Relaxed structures from a DFT study of these cases:
- an O vacancy with 2 N in place of 2 O beside it near the interface of amorphous HfO2 on amorphous In3GaZn2O8
- an O vacancy near the interface of amorphous HfO2 on amorphous In3GaZn2O8

They can include metastable forms and reference structures, such as a clean host or a free molecule. Learned potentials proposed many of the starting structures, and made any amorphous part.

A periodic cell (Ga10Hf40In30N2O157Zn20, charge +4), relaxed in r2SCAN:
259
Lattice="11 0 0 0 11 0 0 0 26.6804" pbc="T T T"
O 7.888 0.969 0.005
O 4.323 5.736 0.336
In 1.708 9.273 0.285
O 5.049 0.024 0.542
O 3.454 8.264 0.747
Ga 0.821 4.103 0.765
O 10.501 5.416 0.92
In 9.606 1.849 0.96
Zn 5.007 1.91 1.052
O 0.391 7.801 1.152
O 6.952 5.323 1.438
Zn 6.892 7.426 1.439
O 7.406 9.632 1.475
O 8.844 7.349 1.61
In 9.602 9.405 1.803
O 0.541 2.647 1.934
O 0.691 10.22 1.943
In 1.837 0.975 2.023
In 4.826 9.511 1.974
O 1.914 5.04 2.053
In 3.64 6.5 2.119
Zn 7.185 0.437 2.157
In 8.847 5.273 2.304
O 3.516 2.203 2.381
Ga 0.715 6.469 2.423
O 9.205 0.417 2.481
O 6.323 2.265 2.53
Zn 5.88 4.128 2.456
O 9.084 3.213 2.755
O 5.365 7.617 2.788
O 3.124 10.445 2.973
Zn 2.98 3.797 3.335
O 2.109 7.326 3.336
O 4.556 5.017 3.509
O 5.803 10.709 3.521
Zn 4.323 0.943 3.724
O 10.506 5.869 3.681
In 1.557 9.247 3.721
Zn 7.709 2.38 3.909
In 10.934 3.47 3.938
O 10.269 9.093 3.916
O 0.665 1.333 4.212
O 7.881 5.649 4.215
In 9.964 0.147 4.493
In 5.773 6.569 4.641
In 9.238 7.377 4.656
O 8.025 0.68 4.939
O 1.833 3.8 4.926
O 7.278 8.063 4.993
In 6.649 9.946 5.274
O 3.563 1.482 5.376
O 7.032 3.08 5.617
O 9.771 3.695 5.65
Ga 8.064 4.641 5.791
O 3.872 6.867 5.78
O 1.881 9.197 5.797
In 1.572 1.524 6.096
In 2.64 5.226 6.228
O 6.273 5.431 6.317
O 4.741 9.734 6.352
O 10.743 0.136 6.508
O 9.94 7.973 6.543
Ga 3.401 8.456 6.523
Ga 4.243 0.477 6.746
Zn 5.452 3.576 6.779
In 7.623 1.458 6.896
Zn 0.31 9.272 6.899
O 7.439 10.386 7.177
O 5.553 1.579 7.392
O 8.765 5.406 7.414
O 1.033 5.545 7.479
In 10.502 4.045 7.647
O 3.793 4.186 7.596
O 2.704 0.501 7.747
O 0.82 2.389 7.886
Ga 9.161 7.129 7.913
O 9.042 2.334 8.078
Zn 6.588 5.997 8.081
O 2.943 8.137 8.396
In 10.353 0.66 8.503
O 6.452 4.022 8.723
Zn 1.365 6.827 8.815
O 7.567 7.603 8.776
O 0.541 9.677 8.879
In 6.982 9.762 9.042
Zn 5.387 1.261 9.349
Zn 2.129 2.157 9.268
O 10.445 7.101 9.321
In 2.627 10.119 9.318
In 4.562 4.347 9.555
O 5.339 6.329 9.633
O 9.016 10.103 9.644
O 4.822 10.359 9.603
O 7.226 1.144 9.757
In 8.039 3.281 9.768
O 9.996 4.276 9.782
O 4.004 2.405 9.896
Ga 10.288 8.867 10.132
In 3.935 7.572 10.297
O 10.373 1.208 10.481
O 2.218 0.61 10.667
O 2.031 6.71 10.743
Ga 9.728 5.892 10.785
O 1.637 3.12 11.045
In 7.047 7.172 10.987
O 6.592 9.228 11.078
O 7.926 5.293 11.186
In 8.482 0.55 11.29
O 9.128 7.688 11.31
O 3.303 9.163 11.423
In 10.593 3.008 11.616
Ga 5.045 10.166 11.611
O 4.022 4.401 11.695
Zn 0.693 0.285 11.759
O 8.458 2.702 11.803
O 0.127 9.398 11.767
In 3.458 1.948 11.889
In 1.926 4.916 11.963
O 10.805 5.211 12.153
O 5.353 0.948 12.294
O 5.353 7.116 12.293
In 1.665 8.129 12.518
Zn 7.899 4.229 12.9
Ga 4.503 5.668 12.936
O 10.792 1.406 13.056
In 9.378 8.715 13.131
O 8.4 10.613 13.108
O 2.814 6.349 13.434
O 2.576 1.064 13.553
O 5.076 9.837 13.561
O 10.968 7.42 13.698
O 1.184 3.863 13.861
O 7.777 7.751 14.008
Zn 5.914 8.129 13.959
N 6.357 4.103 14.142
O 9.158 4.633 14.338
Hf 0.009 5.524 14.35
Zn 3.249 10.438 14.349
Hf 6.168 0.441 14.354
N 5.294 4.697 14.352
O 2.243 8.797 14.425
Zn 9.576 0.622 14.575
Hf 1.022 1.959 14.674
O 5.162 1.915 15.296
O 0.289 10.893 15.317
O 7.866 0.429 15.467
O 10.235 2.39 15.541
Zn 8.296 6.756 15.515
Hf 2.939 7.302 15.474
O 4.903 7.708 15.623
O 1.548 5.864 15.823
O 5.498 10.54 16.033
O 10.029 5.997 16.153
O 2.185 2.115 16.29
Hf 5.82 3.827 16.297
O 7.031 5.476 16.311
O 2.875 10.589 16.297
Hf 9.228 3.916 16.367
O 7.524 2.788 16.508
Hf 1.043 9.85 16.84
Hf 4.102 1.056 16.898
O 7.614 7.897 17.081
O 2.257 7.987 17.233
Hf 5.77 8.859 17.2
O 4.112 3.381 17.29
Hf 7.816 0.96 17.413
O 10.666 8.268 17.429
O 0.107 4.102 17.504
Hf 0.57 6.373 17.631
O 9.521 10.706 17.711
Hf 2.015 3.3 17.898
O 5.864 1.289 18.221
O 8.707 4.756 18.151
O 9.217 2.096 18.348
Hf 7.141 6.032 18.283
O 5.26 7.357 18.442
Hf 8.975 8.84 18.427
O 5.98 4.452 18.483
O 4.466 9.895 18.491
O 7.161 10.049 18.451
O 1.186 10.748 18.594
O 3.285 1.763 18.72
O 2.097 5.212 18.7
O 0.845 2.221 19.219
Hf 10.412 0.629 19.371
Hf 10.056 3.738 19.445
Hf 5.122 2.921 19.461
O 10.664 5.924 19.491
O 8.296 7.217 19.534
Hf 3.612 8.202 19.506
O 1.527 7.788 19.817
Hf 5.839 10.693 20.035
O 9.955 9.525 20.071
Hf 2.421 0.728 20.227
O 6.761 2.528 20.474
O 8.596 4.573 20.626
Hf 1.515 5.825 20.645
O 3.651 6.552 20.645
O 4.505 1.06 20.754
O 9.747 2.047 20.795
O 2.686 9.781 20.813
O 5.021 9.046 20.918
O 0.562 0.246 21.114
O 4.292 3.772 21.089
O 0.388 4.093 21.097
Hf 9.281 6.359 21.172
Hf 0.665 9.106 21.263
O 7.309 10.637 21.325
O 2.269 2.022 21.787
O 0.087 7.025 21.889
Hf 7.527 3.495 21.997
O 8.04 7.635 22.119
Hf 0.259 2.23 22.168
O 6.401 5.219 22.339
Hf 4.38 5.546 22.276
O 2.245 5.679 22.536
Hf 4.148 2.192 22.693
Hf 3.862 9.182 22.677
Hf 8.19 9.557 22.679
O 10.198 9.418 22.843
O 1.936 8.604 22.876
O 4.162 0.086 23.146
O 8.834 5.333 23.053
O 6.199 2.39 23.242
O 8.913 2.628 23.326
O 4.78 7.408 23.28
O 4.016 4.069 23.619
O 0.57 0.722 23.771
Hf 7.252 6.597 23.807
Hf 1.33 6.881 23.85
O 0.442 3.315 23.874
O 7.251 8.662 24.265
O 8.586 10.942 24.276
O 3.219 1.889 24.604
Hf 9.7 4.238 24.594
Hf 7.498 1.733 24.714
Hf 10.484 10.276 24.73
O 6.11 0.213 24.939
O 10.914 5.936 24.921
O 3.735 9.226 24.882
O 5.732 5.804 24.98
O 2.793 6.306 25.052
Hf 4.109 0.156 25.301
Hf 1.159 1.915 25.315
O 0.567 8.521 25.272
O 8.028 3.524 25.538
O 8.408 6.257 25.479
Hf 3.835 4.309 25.6
Hf 4.467 7.387 25.612
Hf 7.259 9.89 26.074
O 10.581 3.137 26.223
O 9.267 9.159 26.228
O 10.826 0.578 26.251
O 5.296 3.15 26.32
O 2.157 3.53 26.324
Zn 6.727 4.71 26.311
Hf 10.025 7.141 26.366
O 2.366 0.333 26.535
O 6.025 8.29 26.56

A periodic cell (Ga10Hf40In30N2O157Zn20, charge +2), relaxed in r2SCAN:
259
Lattice="11 0 0 0 11 0 0 0 26.6804" pbc="T T T"
O 4.32 5.723 0.32
In 1.71 9.266 0.288
O 5.051 0.003 0.513
O 3.46 8.252 0.722
Ga 0.814 4.098 0.756
O 10.481 5.398 0.889
In 9.595 1.844 0.957
Zn 5.011 1.889 1.051
O 0.397 7.777 1.128
O 6.951 5.311 1.423
Zn 6.886 7.412 1.427
O 7.4 9.633 1.46
O 8.839 7.343 1.564
In 9.595 9.393 1.8
O 0.528 2.637 1.909
O 0.683 10.205 1.921
O 1.907 5.037 2.034
In 4.819 9.506 1.969
In 1.813 0.971 2.061
In 3.639 6.486 2.11
Zn 7.194 0.415 2.213
In 8.845 5.275 2.301
O 3.512 2.193 2.367
Ga 0.719 6.467 2.422
O 9.206 0.406 2.47
O 6.335 2.253 2.509
Zn 5.891 4.118 2.466
O 9.076 3.209 2.73
O 5.364 7.608 2.757
O 3.115 10.431 2.952
Zn 2.983 3.785 3.347
O 2.112 7.335 3.311
O 4.553 5.01 3.486
O 5.79 10.697 3.513
Zn 4.311 0.93 3.724
O 10.498 5.87 3.664
In 1.542 9.248 3.732
Zn 7.711 2.397 3.913
In 10.92 3.457 3.938
O 10.255 9.078 3.895
O 0.665 1.311 4.188
O 7.867 5.647 4.198
In 9.954 0.13 4.505
In 5.757 6.583 4.641
In 9.233 7.372 4.678
O 8.012 0.69 4.924
O 1.812 3.799 4.907
O 7.272 8.074 4.955
In 6.641 9.95 5.29
O 3.539 1.476 5.359
O 7.007 3.091 5.605
O 9.744 3.692 5.638
O 3.858 6.878 5.746
Ga 8.042 4.651 5.792
O 1.866 9.208 5.794
In 1.551 1.527 6.103
In 2.609 5.24 6.226
O 6.265 5.449 6.313
O 4.731 9.739 6.34
O 10.734 0.145 6.507
Ga 3.389 8.458 6.521
O 9.936 7.992 6.55
Ga 4.225 0.48 6.736
Zn 5.429 3.587 6.773
In 7.607 1.472 6.896
Zn 0.313 9.285 6.929
O 7.443 10.399 7.178
O 5.536 1.584 7.375
O 8.757 5.42 7.403
O 0.991 5.553 7.465
In 10.479 4.046 7.65
O 3.765 4.181 7.569
O 2.692 0.51 7.743
O 0.799 2.389 7.9
Ga 9.153 7.14 7.919
O 9.024 2.356 8.081
Zn 6.56 6.01 8.088
O 2.899 8.148 8.377
In 10.32 0.67 8.513
O 6.415 4.039 8.714
Zn 1.339 6.813 8.825
O 7.553 7.62 8.764
O 0.514 9.708 8.904
In 6.952 9.758 9.038
Zn 5.359 1.274 9.331
Zn 2.111 2.176 9.286
O 10.421 7.116 9.339
In 2.612 10.136 9.322
In 4.51 4.382 9.542
O 4.811 10.367 9.611
O 7.2 1.188 9.742
O 5.347 6.35 9.668
O 8.983 10.114 9.656
In 8.001 3.31 9.775
O 9.976 4.29 9.795
O 3.989 2.423 9.896
Ga 10.263 8.883 10.154
In 3.881 7.584 10.266
O 10.331 1.208 10.502
O 2.217 0.623 10.684
Ga 9.715 5.908 10.806
O 1.978 6.744 10.779
In 7.021 7.189 10.972
O 1.609 3.123 11.068
O 6.609 9.265 11.111
O 7.917 5.307 11.199
In 8.414 0.559 11.286
O 9.108 7.705 11.339
O 3.313 9.171 11.481
In 10.56 3.017 11.601
Ga 5.038 10.167 11.62
Zn 0.675 0.308 11.749
O 4.005 4.366 11.743
O 8.431 2.714 11.821
O 0.08 9.433 11.812
In 3.479 1.972 11.9
In 1.914 4.935 11.953
O 10.783 5.211 12.183
O 5.372 0.946 12.318
O 5.399 7.099 12.355
In 1.647 8.16 12.552
Zn 7.892 4.253 12.903
Ga 4.499 5.664 12.943
O 10.798 1.428 13.076
In 9.354 8.766 13.142
O 8.302 10.682 13.142
O 2.832 6.378 13.478
O 2.591 1.078 13.572
O 5.082 9.841 13.601
O 10.951 7.438 13.728
O 1.209 3.901 13.895
Zn 5.926 8.125 13.967
O 7.798 7.829 14.094
N 6.365 4.124 14.163
Hf 6.23 0.417 14.33
Zn 3.264 10.437 14.328
N 5.295 4.705 14.374
O 9.144 4.674 14.367
Hf 0.011 5.546 14.361
O 2.195 8.816 14.521
Zn 9.595 0.658 14.575
Hf 1.048 1.999 14.657
O 5.219 1.911 15.296
O 0.303 10.919 15.345
O 7.913 0.432 15.501
O 10.261 2.419 15.547
Zn 8.327 6.743 15.517
Hf 2.967 7.299 15.483
O 4.923 7.713 15.645
O 1.559 5.886 15.853
O 5.567 10.551 16.06
O 10.051 5.996 16.191
O 2.208 2.119 16.287
Hf 5.843 3.826 16.297
O 7.05 5.479 16.326
O 2.929 10.596 16.294
Hf 9.245 3.922 16.378
O 7.546 2.792 16.528
Hf 1.102 9.845 16.796
Hf 4.149 1.063 16.88
O 7.637 7.889 17.098
Hf 5.796 8.858 17.201
O 4.136 3.375 17.293
O 2.355 7.964 17.303
Hf 7.826 0.952 17.423
O 10.718 8.274 17.425
O 0.128 4.097 17.526
Hf 0.603 6.374 17.653
O 9.521 10.697 17.722
Hf 2.034 3.285 17.897
O 5.879 1.282 18.235
O 8.716 4.742 18.171
O 9.247 2.086 18.347
Hf 7.153 6.033 18.29
Hf 9.006 8.829 18.413
O 5.989 4.457 18.499
O 5.287 7.348 18.453
O 4.483 9.881 18.492
O 7.181 10.036 18.472
O 1.208 10.733 18.568
O 3.307 1.753 18.711
O 2.123 5.195 18.717
O 0.872 2.2 19.218
Hf 10.438 0.612 19.355
Hf 10.072 3.721 19.445
Hf 5.135 2.916 19.457
O 10.675 5.904 19.504
O 8.323 7.209 19.536
Hf 3.595 8.181 19.453
O 1.509 7.76 19.809
Hf 5.85 10.673 20.033
O 9.969 9.512 20.07
Hf 2.441 0.708 20.207
O 6.773 2.536 20.475
O 8.621 4.553 20.637
Hf 1.523 5.804 20.65
O 3.648 6.559 20.645
O 4.519 1.051 20.749
O 9.772 2.02 20.79
O 2.698 9.753 20.782
O 5.037 9.034 20.91
O 0.588 0.222 21.102
O 4.29 3.767 21.08
O 0.409 4.07 21.098
Hf 9.292 6.346 21.173
Hf 0.676 9.09 21.253
O 7.319 10.642 21.33
O 2.283 2.002 21.772
O 0.093 7.009 21.898
Hf 7.529 3.498 22.002
O 8.048 7.625 22.112
Hf 0.277 2.208 22.162
O 6.402 5.219 22.323
Hf 4.382 5.539 22.266
O 2.252 5.67 22.538
Hf 4.153 2.179 22.683
Hf 3.878 9.164 22.652
Hf 8.203 9.549 22.667
O 10.212 9.406 22.834
O 1.95 8.591 22.859
O 8.827 5.322 23.049
O 4.158 0.07 23.127
O 6.199 2.385 23.232
O 8.918 2.619 23.315
O 4.798 7.394 23.269
O 4.021 4.059 23.608
O 0.58 0.709 23.763
Hf 7.246 6.597 23.801
Hf 1.331 6.879 23.848
O 0.447 3.301 23.861
O 7.255 8.663 24.247
O 8.596 10.937 24.252
O 3.224 1.88 24.588
Hf 9.707 4.224 24.586
Hf 7.505 1.719 24.701
Hf 10.488 10.265 24.726
O 6.112 0.204 24.914
O 10.913 5.926 24.905
O 3.749 9.21 24.859
O 5.732 5.786 24.969
O 2.796 6.298 25.038
Hf 4.106 0.14 25.286
Hf 1.162 1.898 25.317
O 0.574 8.515 25.258
O 8.023 3.521 25.515
O 8.404 6.259 25.459
Hf 3.837 4.295 25.591
Hf 4.469 7.377 25.607
Hf 7.257 9.891 26.068
O 10.822 0.568 26.238
O 10.576 3.119 26.202
O 9.265 9.155 26.208
O 5.29 3.13 26.307
O 2.148 3.528 26.304
Zn 6.72 4.691 26.306
Hf 10.019 7.132 26.357
O 2.363 0.321 26.506
O 6.04 8.271 26.53
O 7.896 0.961 26.652

A periodic cell (Ga10Hf40In30N2O157Zn20, charge +2), relaxed in r2SCAN:
259
Lattice="11 0 0 0 11 0 0 0 26.6804" pbc="T T T"
O 4.336 5.728 0.328
In 1.717 9.262 0.278
O 5.051 0.023 0.525
O 3.469 8.26 0.723
Ga 0.849 4.085 0.754
O 10.523 5.402 0.923
In 9.634 1.84 0.961
Zn 5.036 1.901 1.062
O 0.4 7.797 1.141
O 6.986 5.309 1.436
Zn 6.91 7.406 1.427
O 7.429 9.642 1.471
O 8.859 7.345 1.61
In 9.619 9.401 1.811
O 0.564 2.624 1.925
O 0.707 10.221 1.93
In 1.869 0.968 2.012
O 1.931 5.029 2.041
In 4.842 9.511 1.957
In 3.651 6.495 2.103
Zn 7.215 0.436 2.19
In 8.874 5.267 2.328
O 3.544 2.2 2.396
Ga 0.731 6.461 2.414
O 9.229 0.419 2.495
O 6.38 2.272 2.521
Zn 5.912 4.125 2.467
O 9.118 3.207 2.777
O 5.376 7.616 2.767
O 3.133 10.432 2.963
O 2.125 7.339 3.3
Zn 3.008 3.798 3.365
O 4.579 5.024 3.487
O 5.807 10.716 3.51
O 10.521 5.893 3.682
In 1.556 9.248 3.733
Zn 4.301 0.915 3.763
O 10.27 9.109 3.915
Zn 7.731 2.385 3.954
In 10.969 3.449 3.975
O 7.893 5.644 4.225
O 0.69 1.339 4.266
In 9.973 0.162 4.539
In 5.755 6.587 4.639
In 9.244 7.383 4.669
O 1.858 3.858 4.93
O 8.029 0.69 4.98
O 7.275 8.075 4.959
In 6.643 9.955 5.278
O 3.561 1.476 5.405
O 7.046 3.078 5.667
O 9.803 3.702 5.669
Ga 8.08 4.641 5.812
O 3.852 6.876 5.796
O 1.844 9.18 5.793
In 1.578 1.486 6.201
In 2.62 5.245 6.305
O 6.248 5.437 6.291
O 4.729 9.721 6.327
O 9.92 8.011 6.54
O 10.733 0.162 6.559
Ga 3.363 8.461 6.578
Ga 4.247 0.46 6.781
Zn 5.451 3.595 6.825
In 7.597 1.463 6.994
Zn 0.303 9.296 6.951
O 7.377 10.401 7.183
O 8.778 5.429 7.383
O 5.496 1.618 7.459
O 1.012 5.59 7.537
O 3.762 4.15 7.648
O 2.703 0.394 7.739
In 10.526 4.051 7.702
Ga 9.126 7.151 7.899
O 0.886 2.396 7.997
Zn 6.458 6.124 8.021
O 9.068 2.374 8.091
O 2.871 8.15 8.397
In 10.404 0.718 8.582
O 6.404 4.13 8.702
O 7.522 7.657 8.71
Zn 1.291 6.944 8.846
O 0.459 9.697 8.921
In 6.9 9.79 9.046
O 10.336 7.155 9.337
Zn 5.267 1.388 9.438
In 2.626 10.053 9.375
O 5.256 6.522 9.541
O 7.171 1.276 9.649
Zn 2.152 2.225 9.587
In 4.532 4.449 9.578
O 4.818 10.48 9.637
O 8.922 10.158 9.684
In 7.983 3.371 9.755
O 9.891 4.362 9.784
Ga 10.199 8.916 10.172
O 4.131 2.574 10.398
O 2.148 0.588 10.604
O 10.251 1.252 10.557
In 3.802 7.302 10.727
Ga 9.628 5.95 10.817
O 1.708 6.958 10.811
O 1.409 3.406 10.903
In 6.95 7.187 10.886
O 6.554 9.229 11.082
O 7.82 5.331 11.174
In 8.292 0.634 11.267
O 9.036 7.737 11.348
O 3.842 5.163 11.458
O 3.308 9.174 11.485
In 10.492 3.086 11.621
Ga 5.011 10.168 11.582
Zn 0.68 0.388 11.724
O 8.369 2.765 11.83
O 0.015 9.496 11.848
In 1.808 5.08 11.95
O 10.64 5.274 12.227
O 5.811 0.829 12.273
O 5.393 7.105 12.374
In 4.417 2.4 12.546
In 1.55 8.273 12.67
Zn 7.569 4.231 12.903
O 10.901 1.505 13.095
In 9.311 8.801 13.142
O 8.301 10.694 13.096
Ga 4.677 5.61 13.206
O 2.643 6.533 13.398
O 2.851 1.323 13.521
N 5.602 3.972 13.469
O 5.035 9.876 13.576
O 1.223 4.028 13.825
O 10.849 7.487 13.831
Zn 5.938 8.2 13.863
O 7.772 7.987 14.198
Hf 6.458 0.263 14.269
O 8.909 4.759 14.345
Zn 3.276 10.565 14.307
Hf 10.858 5.547 14.357
Zn 9.767 0.834 14.637
Hf 1.224 2.146 14.593
O 2.228 8.908 14.629
O 5.328 1.797 15.058
N 4.707 5.992 15.202
O 0.486 0.106 15.37
Hf 2.934 7.117 15.426
O 8.116 0.392 15.474
O 10.408 2.666 15.473
Zn 8.232 6.702 15.48
O 5.06 7.5 15.532
Hf 5.843 3.913 15.666
O 1.44 5.872 15.859
O 5.74 10.513 16.051
O 2.452 2.467 16.18
O 9.957 5.957 16.238
O 7.465 2.773 16.303
O 3.049 10.799 16.286
Hf 9.145 3.941 16.426
O 7.111 5.328 16.361
Hf 1.293 9.835 16.672
Hf 4.352 1.209 16.813
O 7.65 7.847 17.09
O 4.728 3.378 17.193
Hf 5.869 8.869 17.245
O 2.489 7.969 17.282
Hf 7.834 0.946 17.362
O 10.78 8.29 17.356
O 0.085 4.127 17.598
Hf 0.573 6.388 17.675
O 9.485 10.669 17.71
Hf 1.961 3.335 17.892
O 5.947 1.235 18.242
O 9.261 2.088 18.221
O 8.609 4.627 18.267
Hf 7.091 5.997 18.342
O 5.253 7.335 18.377
Hf 9.049 8.778 18.358
O 4.516 9.873 18.496
O 7.2 9.968 18.475
O 1.276 10.701 18.476
O 3.372 1.924 18.629
O 2.158 5.198 18.684
O 0.885 2.141 19.12
Hf 10.48 0.557 19.272
O 5.938 4.806 19.297
Hf 5.244 2.988 19.416
Hf 3.576 8.155 19.364
Hf 10.052 3.68 19.455
O 10.658 5.879 19.512
O 8.319 7.169 19.514
O 1.48 7.723 19.737
O 10.016 9.465 20.01
Hf 5.884 10.671 20.032
Hf 2.504 0.698 20.075
O 6.835 2.425 20.454
Hf 1.527 5.789 20.649
O 3.616 6.567 20.632
O 4.518 1.029 20.687
O 9.821 1.945 20.714
O 2.717 9.723 20.712
O 8.723 4.496 20.762
O 5.077 9.024 20.897
O 0.642 0.187 21.012
O 0.497 3.996 21.032
O 4.316 3.675 21.121
Hf 9.287 6.349 21.178
Hf 0.71 9.075 21.207
O 7.355 10.639 21.334
O 2.302 1.933 21.701
O 0.108 6.982 21.884
Hf 7.475 3.461 21.983
Hf 0.322 2.147 22.099
O 8.027 7.627 22.102
Hf 4.406 5.494 22.201
O 6.422 5.195 22.376
O 2.267 5.644 22.533
Hf 4.152 2.149 22.649
Hf 3.91 9.132 22.599
Hf 8.21 9.54 22.67
O 1.972 8.564 22.819
O 10.223 9.407 22.802
O 4.203 0.036 23.103
O 8.867 5.394 23.104
O 6.189 2.34 23.238
O 8.886 2.624 23.279
O 4.808 7.361 23.26
O 4.039 4.053 23.604
O 0.606 0.68 23.73
O 0.441 3.256 23.815
Hf 7.258 6.593 23.813
Hf 1.354 6.866 23.837
O 7.271 8.657 24.267
O 8.614 10.932 24.262
Hf 9.729 4.205 24.548
O 3.218 1.842 24.554
Hf 7.515 1.715 24.699
Hf 10.509 10.252 24.702
O 3.76 9.198 24.847
O 6.133 0.191 24.935
O 10.932 5.912 24.914
O 5.753 5.789 24.998
O 2.808 6.298 25.049
O 0.593 8.506 25.244
Hf 4.127 0.121 25.263
Hf 1.18 1.895 25.282
O 8.056 3.513 25.508
O 8.396 6.282 25.515
Hf 3.871 4.305 25.581
Hf 4.485 7.378 25.595
Hf 7.288 9.882 26.074
O 10.844 0.569 26.212
O 10.611 3.129 26.203
O 9.296 9.152 26.221
O 5.316 3.133 26.311
O 2.181 3.513 26.291
Zn 6.768 4.697 26.31
Hf 10.034 7.118 26.361
O 2.383 0.315 26.508
O 6.038 8.29 26.561
O 7.922 0.965 26.667
